Relaxed structures from a DFT study of Ni on Si's site in SiGe (F-43m)

They can include metastable forms and reference structures, such as a clean host or a free molecule. Learned potentials proposed many of the starting structures, and made any amorphous part.

A periodic cell (Ge108NiSi107, charge -1, net moment 1 μB), relaxed in HSE06:
216
Lattice="-0.0001 0 -16.6403 16.6402 0 0.0001 0 -16.6402 0" pbc="T T T"
Ge 5.559 -16.634 -16.628
Ge 13.867 -2.769 -16.637
Ge 2.848 -2.615 -16.566
Si 1.369 -15.33 -15.295
Si 12.485 -15.255 -15.255
Si 6.945 -15.244 -15.252
Si 4.148 -12.502 -15.266
Si 9.714 -12.471 -15.255
Si 15.263 -12.501 -15.263
Si 1.387 -9.706 -15.262
Si 6.926 -9.711 -15.257
Si 12.497 -9.702 -15.26
Si 4.158 -6.92 -15.256
Si 9.71 -6.941 -15.255
Si 15.275 -6.896 -15.274
Si 12.48 -4.159 -15.259
Si 1.425 -4.092 -15.274
Si 9.709 -1.385 -15.254
Si 6.942 -4.161 -15.247
Si 4.253 -1.372 -15.16
Si 15.245 -1.378 -15.245
Ge 2.786 -16.634 -13.855
Ge 8.326 -16.637 -13.864
Ge 0.014 -13.902 -13.892
Ge 5.547 -13.866 -13.867
Ge 11.098 -13.863 -13.871
Ge 2.772 -11.101 -13.878
Ge 8.32 -11.091 -13.868
Ge 13.879 -11.101 -13.879
Ge 0.004 -8.305 -13.883
Ge 5.542 -8.317 -13.872
Ge 11.101 -8.325 -13.87
Ge 8.326 -5.554 -13.867
Ge 2.771 -5.526 -13.875
Ge 13.872 -5.541 -13.872
Ge 11.095 -2.774 -13.868
Ge 16.638 -2.769 -13.867
Ge 13.859 -0.003 -13.858
Ge 5.603 -2.782 -13.81
Si 15.255 -15.255 -12.484
Si 4.161 -15.245 -12.469
Si 9.712 -15.249 -12.481
Si 1.385 -12.494 -12.496
Si 6.933 -12.478 -12.481
Si 12.486 -12.477 -12.485
Si 4.157 -9.711 -12.487
Si 9.709 -9.706 -12.481
Si 15.26 -9.702 -12.496
Si 1.392 -6.927 -12.486
Si 6.932 -6.936 -12.481
Si 12.487 -6.933 -12.486
Si 4.166 -4.161 -12.472
Si 9.709 -4.162 -12.481
Si 15.26 -4.159 -12.48
Si 1.39 -1.386 -12.48
Si 12.476 -1.388 -12.476
Si 6.965 -1.381 -12.448
Ge 5.549 -16.637 -11.087
Ge 2.775 -13.857 -11.088
Ge 8.32 -13.866 -11.094
Ge 13.871 -13.863 -11.098
Ge 0.003 -11.094 -11.109
Ge 5.546 -11.091 -11.094
Ge 11.095 -11.095 -11.095
Ge 2.773 -8.324 -11.097
Ge 8.321 -8.32 -11.093
Ge 13.87 -8.325 -11.101
Ge 0.001 -5.551 -11.094
Ge 5.546 -5.554 -11.088
Ge 11.098 -5.549 -11.097
Ge 2.774 -2.773 -11.091
Ge 8.335 -2.777 -11.079
Ge 13.869 -2.774 -11.094
Ge 0.003 0.001 -11.094
Ge 11.093 0.001 -11.092
Si 1.387 -15.249 -9.707
Si 6.932 -15.249 -9.701
Si 12.482 -15.249 -9.712
Si 4.159 -12.471 -9.699
Si 9.707 -12.48 -9.707
Si 15.255 -12.471 -9.714
Si 1.387 -9.713 -9.707
Si 6.933 -9.706 -9.704
Si 12.481 -9.706 -9.709
Si 4.158 -6.941 -9.704
Si 9.707 -6.932 -9.707
Si 15.255 -6.941 -9.709
Si 1.387 -4.163 -9.707
Si 6.933 -4.162 -9.704
Si 12.481 -4.162 -9.709
Si 4.16 -1.385 -9.704
Si 9.707 -1.384 -9.707
Si 15.254 -1.385 -9.709
Ge 13.865 -16.637 -8.326
Ge -0.001 -13.857 -8.325
Ge 5.543 -13.863 -8.315
Ge 11.094 -13.866 -8.319
Ge 2.77 -11.094 -8.305
Ge 8.319 -11.095 -8.318
Ge 13.868 -11.091 -8.32
Ge 0.001 -8.324 -8.316
Ge 5.544 -8.325 -8.312
Ge 11.093 -8.32 -8.32
Ge 2.773 -5.551 -8.32
Ge 13.868 -5.554 -8.326
Ge 8.316 -5.549 -8.316
Ge 0 -2.773 -8.322
Ge 5.545 -2.774 -8.319
Ge 11.079 -2.777 -8.334
Ge 2.771 0.001 -8.319
Ge 8.321 0.001 -8.321
Si 12.449 -1.381 -6.965
Si 4.159 -15.255 -6.929
Si 9.702 -15.249 -6.932
Si 15.253 -15.245 -6.944
Si 1.388 -12.494 -6.918
Si 6.928 -12.477 -6.928
Si 12.481 -12.478 -6.933
Si 4.154 -9.702 -6.917
Si 9.705 -9.706 -6.932
Si 15.257 -9.711 -6.926
Si 1.382 -6.927 -6.927
Si 6.927 -6.934 -6.927
Si 12.482 -6.936 -6.932
Si 4.154 -4.159 -6.934
Si 9.704 -4.162 -6.933
Si 15.248 -4.161 -6.941
Si 1.384 -1.386 -6.933
Si 6.938 -1.388 -6.938
Ge 16.628 -16.634 -5.558
Ge 13.811 -2.782 -5.603
Ge 5.555 -0.003 -5.555
Ge 11.088 -16.637 -5.549
Ge 2.759 -13.902 -5.522
Ge 8.316 -13.863 -5.542
Ge 13.867 -13.866 -5.546
Ge 0.002 -11.101 -5.536
Ge 5.535 -11.101 -5.535
Ge 11.094 -11.091 -5.545
Ge 2.769 -8.305 -5.53
Ge 8.313 -8.325 -5.543
Ge 13.872 -8.317 -5.541
Ge 11.088 -5.554 -5.546
Ge 0.003 -5.526 -5.538
Ge 5.542 -5.541 -5.542
Ge 2.776 -2.769 -5.546
Ge 8.319 -2.774 -5.545
Si 15.161 -1.372 -4.253
Si 6.929 -15.255 -4.158
Si 12.469 -15.245 -4.161
Si 4.151 -12.501 -4.15
Si 9.7 -12.471 -4.158
Si 1.386 -9.706 -4.151
Si 6.917 -9.702 -4.153
Si 12.488 -9.711 -4.157
Si 9.704 -6.941 -4.158
Si 15.256 -6.92 -4.157
Si 6.934 -4.159 -4.154
Si 12.472 -4.161 -4.166
Si 4.168 -1.378 -4.168
Si 9.705 -1.385 -4.159
Si 1.405 -15.33 -4.118
Si 15.266 -12.502 -4.147
Si 4.139 -6.896 -4.139
Si 1.348 -4.093 -4.14
Ge 13.855 -16.634 -2.785
Ge 0.007 -13.914 -2.767
Ge 5.522 -13.902 -2.759
Ge 11.088 -13.857 -2.774
Ge 2.767 -11.105 -2.767
Ge 8.305 -11.094 -2.77
Ge 13.878 -11.101 -2.771
Ge 0.005 -8.307 -2.769
Ge 5.531 -8.305 -2.769
Ge 11.097 -8.324 -2.772
Ge 8.32 -5.551 -2.772
Ge 2.755 -5.48 -2.754
Ge 13.875 -5.526 -2.77
Ge 5.547 -2.769 -2.776
Ge 11.091 -2.773 -2.774
Ge 16.566 -2.616 -2.848
Ge 8.32 0.002 -2.771
Ge 2.708 -0.174 -2.707
Si 4.119 -15.33 -1.404
Si 15.295 -15.33 -1.369
Si 9.707 -15.249 -1.386
Si 1.387 -12.509 -1.386
Si 6.918 -12.494 -1.388
Si 12.496 -12.494 -1.385
Si 4.152 -9.706 -1.386
Si 9.707 -9.713 -1.386
Si 15.263 -9.706 -1.387
Si 1.387 -6.904 -1.386
Si 6.927 -6.927 -1.382
Si 12.486 -6.927 -1.391
Si 9.707 -4.163 -1.386
Si 15.273 -4.093 -1.425
Ni 1.386 -1.606 -1.386
Si 6.934 -1.386 -1.383
Si 12.48 -1.386 -1.39
Si 4.141 -4.093 -1.348
Ge 0.065 -0.173 -0.065
Ge 2.767 -13.914 -0.006
Ge 8.326 -13.857 0.001
Ge 13.892 -13.902 -0.014
Ge 0.007 -11.105 -0.006
Ge 5.536 -11.101 -0.001
Ge 11.109 -11.094 -0.003
Ge 2.769 -8.307 -0.004
Ge 8.317 -8.324 -0.001
Ge 13.883 -8.305 -0.004
Ge 11.094 -5.551 -0.001
Ge 0.019 -5.48 -0.019
Ge 5.539 -5.526 -0.003
Ge 8.323 -2.773 0.001
Ge 11.094 0.001 -0.002

A periodic cell (Ge108NiSi107, charge +1, net moment 1 μB), relaxed in HSE06:
216
Lattice="-0.0001 0 -16.6403 16.6402 0 0.0001 0 -16.6402 0" pbc="T T T"
Ge 13.873 -8.32 -16.633
Ge 0 -5.554 -16.633
Ge 11.087 -5.553 -16.615
Ge 8.32 -2.767 -16.633
Ge 13.873 -2.767 -16.615
Ge 11.087 -0.001 -16.633
Si 1.388 -15.253 -15.255
Si 6.933 -15.253 -15.257
Si 12.486 -15.253 -15.253
Si 4.16 -12.48 -15.254
Si 9.707 -12.48 -15.259
Si 15.253 -12.481 -15.259
Si 1.387 -9.707 -15.257
Si 6.932 -9.708 -15.255
Si 12.474 -9.707 -15.253
Si 4.161 -6.933 -15.259
Si 1.387 -4.155 -15.253
Si 6.933 -4.166 -15.253
Si 4.159 -1.387 -15.259
Si 9.698 -6.942 -15.239
Si 15.253 -6.933 -15.247
Si 12.48 -4.16 -15.242
Si 9.707 -1.387 -15.247
Si 15.262 -1.378 -15.239
Ge 8.316 -16.636 -13.865
Ge 13.868 -16.635 -13.861
Ge 0 -13.865 -13.869
Ge 5.546 -13.867 -13.867
Ge 11.092 -13.865 -13.87
Ge 2.773 -11.094 -13.867
Ge 8.319 -11.096 -13.869
Ge 13.868 -11.096 -13.87
Ge 0.004 -8.324 -13.865
Ge 5.545 -8.321 -13.869
Ge 11.092 -8.325 -13.861
Ge 2.775 -5.549 -13.87
Ge 8.315 -5.548 -13.862
Ge 13.868 -5.548 -13.861
Ge 0.005 -2.772 -13.862
Ge 5.544 -2.772 -13.87
Ge 11.092 -2.773 -13.861
Ge 2.775 0 -13.869
Si 4.16 -15.254 -12.48
Si 9.705 -15.248 -12.483
Si 15.255 -15.248 -12.478
Si 1.386 -12.48 -12.48
Si 6.934 -12.48 -12.48
Si 12.48 -12.48 -12.48
Si 4.16 -9.707 -12.48
Si 9.705 -9.712 -12.478
Si 15.255 -9.712 -12.483
Si 1.392 -6.935 -12.483
Si 6.928 -6.935 -12.478
Si 12.48 -6.937 -12.48
Si 4.16 -4.16 -12.48
Si 9.703 -4.16 -12.48
Si 15.257 -4.16 -12.48
Si 1.392 -1.385 -12.478
Si 6.928 -1.385 -12.483
Si 12.48 -1.383 -12.48
Ge 0.004 -16.636 -11.096
Ge 11.092 -16.635 -11.099
Ge 2.773 -13.867 -11.093
Ge 8.319 -13.865 -11.091
Ge 13.868 -13.865 -11.09
Ge 0.001 -11.096 -11.091
Ge 5.546 -11.094 -11.093
Ge 11.092 -11.096 -11.09
Ge 2.775 -8.321 -11.091
Ge 8.316 -8.324 -11.096
Ge 13.868 -8.325 -11.099
Ge 0.005 -5.548 -11.099
Ge 5.544 -5.549 -11.09
Ge 11.092 -5.548 -11.1
Ge 2.775 -2.772 -11.09
Ge 8.315 -2.772 -11.099
Ge 13.868 -2.773 -11.1
Ge 5.545 0.001 -11.091
Si 1.387 -15.253 -9.704
Si 6.932 -15.252 -9.706
Si 12.474 -15.253 -9.708
Si 4.16 -12.48 -9.706
Si 9.707 -12.481 -9.702
Si 15.253 -12.48 -9.701
Si 1.388 -9.708 -9.706
Si 6.933 -9.707 -9.704
Si 12.486 -9.707 -9.707
Si 4.159 -6.933 -9.702
Si 9.707 -6.933 -9.714
Si 15.262 -6.942 -9.721
Si 1.387 -4.166 -9.707
Si 6.933 -4.155 -9.707
Si 12.48 -4.16 -9.718
Si 4.161 -1.387 -9.702
Si 9.698 -1.378 -9.721
Si 15.253 -1.387 -9.714
Ge 0 -13.868 -8.316
Ge 5.546 -13.866 -8.318
Ge 11.094 -13.869 -8.315
Ge 2.774 -11.094 -8.318
Ge 8.32 -11.092 -8.316
Ge 13.866 -11.092 -8.315
Ge 0 -8.32 -8.32
Ge 5.548 -8.32 -8.316
Ge 11.087 -8.32 -8.328
Ge 8.32 -5.553 -8.328
Ge 13.873 -5.553 -8.346
Ge 2.771 -5.546 -8.315
Ge 0 -2.767 -8.328
Ge 5.549 -2.774 -8.315
Ge 11.087 -2.767 -8.346
Ge 2.772 0 -8.316
Ge 8.32 0 -8.32
Ge 13.873 0 -8.328
Si 4.16 -15.255 -6.93
Si 9.706 -15.258 -6.932
Si 15.247 -15.258 -6.93
Si 1.386 -12.48 -6.93
Si 6.934 -12.481 -6.93
Si 12.48 -12.48 -6.931
Si 4.159 -9.706 -6.93
Si 9.713 -9.702 -6.93
Si 15.254 -9.703 -6.932
Si 1.383 -6.934 -6.932
Si 6.938 -6.928 -6.93
Si 12.495 -6.928 -6.949
Si 4.16 -4.16 -6.931
Si 15.248 -4.175 -6.949
Si 9.712 -4.145 -6.949
Si 1.382 -1.393 -6.931
Si 6.937 -1.386 -6.932
Si 12.465 -1.392 -6.949
Ge 11.156 -5.485 -5.57
Ge 13.804 -2.835 -5.57
Ge 2.767 -13.874 -5.546
Ge 8.323 -13.87 -5.545
Ge 13.865 -13.868 -5.545
Ge 5.553 -11.087 -5.546
Ge 11.095 -11.093 -5.545
Ge 16.637 -11.091 -5.545
Ge 2.771 -8.317 -5.545
Ge 8.345 -8.295 -5.55
Ge 13.861 -8.313 -5.547
Ge 5.547 -5.545 -5.545
Ge 16.633 -5.542 -5.547
Ge 2.773 -2.775 -5.545
Ge 8.327 -2.779 -5.547
Ge 5.549 -0.003 -5.545
Ge 11.099 -0.007 -5.547
Ge 16.615 -0.026 -5.55
Si 1.372 -15.269 -4.158
Si 6.948 -15.269 -4.162
Si 12.48 -15.257 -4.16
Si 4.16 -12.48 -4.16
Si 9.708 -12.48 -4.16
Si 15.252 -12.48 -4.16
Si 1.372 -9.692 -4.162
Si 6.948 -9.692 -4.158
Si 12.48 -9.704 -4.16
Si 4.16 -6.932 -4.16
Si 9.753 -6.887 -4.155
Si 15.207 -6.887 -4.165
Si 1.383 -4.16 -4.16
Si 6.937 -4.16 -4.16
Ni 12.48 -4.161 -4.16
Si 4.16 -1.388 -4.16
Si 9.753 -1.433 -4.165
Si 15.207 -1.433 -4.155
Ge 5.553 -13.874 -2.774
Ge 11.095 -13.868 -2.775
Ge 16.637 -13.87 -2.775
Ge 2.767 -11.087 -2.774
Ge 8.323 -11.091 -2.775
Ge 13.865 -11.093 -2.775
Ge 5.549 -8.317 -2.775
Ge 11.099 -8.313 -2.773
Ge 16.615 -8.295 -2.77
Ge 2.773 -5.545 -2.775
Ge 8.327 -5.541 -2.773
Ge 13.805 -5.485 -2.75
Ge 5.547 -2.775 -2.775
Ge 11.155 -2.836 -2.751
Ge 16.633 -2.779 -2.773
Ge 2.771 -0.003 -2.775
Ge 8.345 -0.025 -2.77
Ge 13.861 -0.007 -2.773
Si 4.159 -15.255 -1.39
Si 9.713 -15.258 -1.39
Si 15.254 -15.258 -1.388
Si 1.386 -12.481 -1.39
Si 6.934 -12.48 -1.39
Si 12.48 -12.48 -1.389
Si 4.161 -9.706 -1.39
Si 9.706 -9.703 -1.388
Si 15.248 -9.703 -1.39
Si 1.382 -6.928 -1.39
Si 6.937 -6.934 -1.388
Si 12.465 -6.928 -1.371
Si 4.16 -4.16 -1.389
Si 9.712 -4.175 -1.371
Si 15.248 -4.145 -1.371
Si 1.383 -1.386 -1.388
Si 6.938 -1.393 -1.39
Si 12.495 -1.392 -1.371
Ge 2.774 -13.866 -0.002
Ge 8.32 -13.868 -0.004
Ge 13.866 -13.869 -0.005
Ge 0 -11.092 -0.004
Ge 5.546 -11.094 -0.002
Ge 11.094 -11.092 -0.005
Ge 2.772 -8.32 -0.004
Ge 8.32 -8.32 0
Ge 5.549 -5.546 -0.005
Ge 2.771 -2.774 -0.005
Ge 0 0 0
Ge 5.548 0 -0.004

A periodic cell (Ge108NiSi107, net moment 2 μB), relaxed in HSE06:
216
Lattice="-0.0001 0 -16.6403 16.6402 0 0.0001 0 -16.6402 0" pbc="T T T"
Ge 13.86 -2.774 -16.635
Ge 5.553 -0.002 -16.635
Si 1.381 -15.298 -15.274
Si 6.938 -15.252 -15.253
Si 12.478 -15.256 -15.253
Si 4.152 -12.496 -15.261
Si 9.708 -12.477 -15.255
Si 15.258 -12.492 -15.259
Si 1.387 -9.708 -15.258
Si 6.927 -9.71 -15.257
Si 12.487 -9.706 -15.257
Si 4.155 -6.925 -15.259
Si 9.706 -6.939 -15.255
Si 15.261 -6.92 -15.261
Si 6.935 -4.16 -15.253
Si 12.475 -4.165 -15.252
Si 1.392 -4.12 -15.273
Si 9.707 -1.388 -15.253
Si 4.183 -1.384 -15.23
Si 15.23 -1.393 -15.23
Ge 13.851 -16.638 -13.851
Ge 0.001 -13.887 -13.878
Ge 5.545 -13.87 -13.868
Ge 11.093 -13.865 -13.868
Ge 2.771 -11.101 -13.875
Ge 8.318 -11.093 -13.868
Ge 13.872 -11.098 -13.872
Ge 0.002 -8.315 -13.875
Ge 5.542 -8.318 -13.872
Ge 11.096 -8.324 -13.868
Ge 8.321 -5.551 -13.868
Ge 2.772 -5.53 -13.878
Ge 13.868 -5.547 -13.868
Ge 5.563 -2.779 -13.851
Ge 11.091 -2.776 -13.866
Ge 16.635 -2.775 -13.861
Ge 2.778 -0.002 -13.861
Ge 8.322 0 -13.866
Si 4.161 -15.252 -12.476
Si 9.708 -15.253 -12.48
Si 15.253 -15.256 -12.478
Si 1.387 -12.49 -12.488
Si 6.932 -12.481 -12.482
Si 12.482 -12.48 -12.482
Si 4.157 -9.71 -12.487
Si 9.707 -9.708 -12.481
Si 15.257 -9.706 -12.487
Si 1.386 -6.927 -12.488
Si 6.931 -6.936 -12.482
Si 12.482 -6.936 -12.482
Si 4.161 -4.16 -12.478
Si 9.706 -4.163 -12.48
Si 15.253 -4.164 -12.476
Si 1.387 -1.388 -12.478
Si 6.942 -1.385 -12.472
Si 12.472 -1.392 -12.472
Ge 2.773 -13.866 -11.092
Ge 8.319 -13.867 -11.094
Ge 13.868 -13.865 -11.093
Ge 0.001 -11.095 -11.1
Ge 5.545 -11.093 -11.096
Ge 11.094 -11.095 -11.094
Ge 2.773 -8.321 -11.1
Ge 8.32 -8.321 -11.094
Ge 13.868 -8.324 -11.096
Ge 0 -5.551 -11.092
Ge 5.546 -5.551 -11.093
Ge 11.095 -5.549 -11.094
Ge 2.773 -2.775 -11.092
Ge 8.323 -2.776 -11.09
Ge 13.866 -2.776 -11.092
Ge 0 -0.001 -11.092
Ge 5.547 0 -11.092
Ge 11.09 0 -11.09
Si 1.387 -15.253 -9.707
Si 6.933 -15.253 -9.706
Si 12.48 -15.253 -9.708
Si 4.159 -12.477 -9.706
Si 9.707 -12.482 -9.707
Si 15.254 -12.477 -9.708
Si 1.387 -9.708 -9.707
Si 6.933 -9.708 -9.707
Si 12.481 -9.708 -9.707
Si 4.159 -6.939 -9.708
Si 9.707 -6.935 -9.707
Si 15.255 -6.939 -9.706
Si 1.387 -4.163 -9.707
Si 6.933 -4.163 -9.708
Si 12.481 -4.163 -9.706
Si 4.16 -1.388 -9.707
Si 9.707 -1.388 -9.707
Si 15.253 -1.388 -9.707
Ge 0 -13.865 -8.322
Ge 5.546 -13.865 -8.321
Ge 11.094 -13.867 -8.319
Ge 2.773 -11.096 -8.314
Ge 8.32 -11.095 -8.32
Ge 13.868 -11.092 -8.318
Ge 0.001 -8.321 -8.314
Ge 5.545 -8.324 -8.318
Ge 11.094 -8.321 -8.32
Ge 2.773 -5.551 -8.322
Ge 13.868 -5.551 -8.32
Ge 8.319 -5.549 -8.319
Ge 0 -2.775 -8.322
Ge 5.548 -2.776 -8.322
Ge 11.09 -2.776 -8.323
Ge 2.773 -0.001 -8.322
Ge 8.323 0 -8.323
Ge 13.866 0 -8.322
Si 4.161 -15.257 -6.935
Si 9.706 -15.253 -6.933
Si 15.252 -15.251 -6.938
Si 1.386 -12.489 -6.926
Si 6.931 -12.48 -6.931
Si 12.482 -12.48 -6.932
Si 4.157 -9.706 -6.927
Si 9.707 -9.708 -6.933
Si 15.257 -9.71 -6.927
Si 1.387 -6.927 -6.925
Si 6.932 -6.936 -6.932
Si 12.482 -6.936 -6.931
Si 4.161 -4.165 -6.938
Si 9.708 -4.163 -6.933
Si 15.253 -4.16 -6.935
Si 1.387 -1.388 -6.935
Si 6.942 -1.392 -6.942
Si 12.472 -1.384 -6.942
Ge 5.562 -16.638 -5.562
Ge 2.779 -2.775 -5.554
Ge 13.851 -2.778 -5.562
Ge 16.635 -0.001 -5.554
Ge 2.772 -13.887 -5.536
Ge 8.32 -13.865 -5.546
Ge 13.868 -13.869 -5.546
Ge 0.002 -11.101 -5.539
Ge 5.542 -11.099 -5.542
Ge 11.096 -11.092 -5.545
Ge 2.771 -8.316 -5.539
Ge 8.318 -8.324 -5.545
Ge 13.872 -8.318 -5.542
Ge 11.093 -5.551 -5.546
Ge 0.002 -5.529 -5.535
Ge 5.546 -5.547 -5.546
Ge 8.322 -2.776 -5.548
Ge 11.091 0 -5.548
Si 6.935 -15.257 -4.161
Si 12.475 -15.252 -4.161
Si 4.155 -12.492 -4.155
Si 9.705 -12.477 -4.159
Si 15.261 -12.496 -4.153
Si 1.387 -9.708 -4.156
Si 6.927 -9.706 -4.157
Si 12.487 -9.71 -4.157
Si 4.153 -6.921 -4.153
Si 9.708 -6.939 -4.159
Si 15.259 -6.925 -4.155
Si 6.938 -4.165 -4.161
Si 12.479 -4.16 -4.16
Si 4.183 -1.394 -4.183
Si 9.707 -1.388 -4.16
Si 15.23 -1.382 -4.183
Si 1.391 -15.297 -4.141
Si 1.382 -4.119 -4.14
Ge 0.006 -13.895 -2.767
Ge 5.535 -13.888 -2.772
Ge 11.092 -13.865 -2.773
Ge 2.77 -11.101 -2.77
Ge 8.314 -11.096 -2.773
Ge 13.874 -11.101 -2.771
Ge 0.003 -8.316 -2.77
Ge 5.539 -8.316 -2.771
Ge 11.1 -8.321 -2.773
Ge 8.322 -5.551 -2.773
Ge 2.767 -5.521 -2.767
Ge 13.879 -5.529 -2.772
Ge 5.553 -2.775 -2.779
Ge 11.092 -2.775 -2.773
Ge 0.009 -2.676 -2.765
Ge 2.763 -0.099 -2.766
Ge 8.322 -0.001 -2.773
Ge 13.86 -0.001 -2.779
Si 4.139 -15.298 -1.392
Si 9.707 -15.253 -1.387
Si 15.272 -15.296 -1.382
Si 1.387 -12.495 -1.387
Si 6.925 -12.49 -1.386
Si 12.488 -12.489 -1.387
Si 4.156 -9.708 -1.387
Si 9.707 -9.708 -1.387
Si 15.258 -9.708 -1.387
Si 1.387 -6.921 -1.387
Si 6.926 -6.927 -1.387
Si 12.489 -6.926 -1.386
Si 9.707 -4.163 -1.387
Si 4.141 -4.12 -1.381
Si 15.274 -4.118 -1.391
Ni 1.387 -1.388 -1.385
Si 6.935 -1.388 -1.387
Si 12.478 -1.388 -1.387
Ge 2.767 -13.896 -0.007
Ge 8.322 -13.866 0
Ge 13.877 -13.886 -0.001
Ge 0.003 -11.101 -0.003
Ge 5.539 -11.101 -0.002
Ge 11.1 -11.095 -0.001
Ge 2.77 -8.316 -0.003
Ge 8.314 -8.321 -0.001
Ge 13.875 -8.315 -0.002
Ge 11.092 -5.551 0
Ge 0.007 -5.521 -0.006
Ge 5.536 -5.53 -0.001
Ge 8.322 -2.775 0
Ge 2.766 -2.679 -0.009
Ge 0.007 -0.098 -0.01
Ge 11.092 -0.001 0
